Relaxed structures: Cu2ZnCl4

In Cu2ZnCl4, every Cu atom was replaced by Ag or Au. Each began in the structure of Cu2ZnCl4, and the atoms and the lattice relaxed within its symmetry.

Cu2ZnCl4 (I-42m), relaxed in PBEsol+D3 (GPAW):
{"group": "I-42m", "cell": {"a": 5.208, "c": 10.265}, "sites": [["Cl", "8i", 0.2419, 0.2419, 0.3804], ["Cu", "4d", 0, 0.5, 0.25], ["Zn", "2a", 0, 0, 0]]}

Cu2ZnCl4 (I-42m), relaxed in HISS+SOC (our DFT code):
{"group": "I-42m", "cell": {"a": 5.5, "c": 10.543}, "sites": [["Cl", "8i", 0.2387, 0.2387, 0.8755], ["Cu", "4d", 0, 0.5, 0.25], ["Zn", "2a", 0, 0, 0]]}

Cu2ZnCl4 (I-42m), relaxed in optB88-vdW (CP2K):
{"group": "I-42m", "cell": {"a": 5.348, "c": 10.651}, "sites": [["Cl", "8i", 0.244, 0.244, 0.3805], ["Cu", "4d", 0, 0.5, 0.25], ["Zn", "2a", 0, 0, 0]]}

Ag2ZnCl4 (I-42m), relaxed in r2SCAN (our DFT code):
{"group": "I-42m", "cell": {"a": 6.084, "c": 10.408}, "sites": [["Ag", "4d", 0, 0.5, 0.25], ["Cl", "8i", 0.2265, 0.2265, 0.8874], ["Zn", "2a", 0, 0, 0]]}

Ag2ZnCl4 (I-42m), relaxed in HSE06 (VASP):
{"group": "I-42m", "cell": {"a": 6.201, "c": 10.633}, "sites": [["Ag", "4d", 0, 0.5, 0.25], ["Cl", "8i", 0.218, 0.218, 0.8821], ["Zn", "2a", 0, 0, 0]]}

Ag2ZnCl4 (I-42m), relaxed in HISS+SOC (our DFT code):
{"group": "I-42m", "cell": {"a": 6.236, "c": 10.479}, "sites": [["Ag", "4d", 0, 0.5, 0.25], ["Cl", "8i", 0.2152, 0.2152, 0.8812], ["Zn", "2a", 0, 0, 0]]}

Au2ZnCl4 (I-42m), unstable to distortion according to a learned potential, relaxed in HSE06 (VASP):
{"group": "I-42m", "cell": {"a": 6.209, "c": 10.312}, "sites": [["Au", "4d", 0, 0.5, 0.25], ["Cl", "8i", 0.2195, 0.2195, 0.8801], ["Zn", "2a", 0, 0, 0]]}

Au2ZnCl4 (I-42m), unstable to distortion according to a learned potential, relaxed in HISS+SOC (our DFT code):
{"group": "I-42m", "cell": {"a": 6.185, "c": 10.236}, "sites": [["Au", "4d", 0, 0.5, 0.25], ["Cl", "8i", 0.2185, 0.2185, 0.8798], ["Zn", "2a", 0, 0, 0]]}
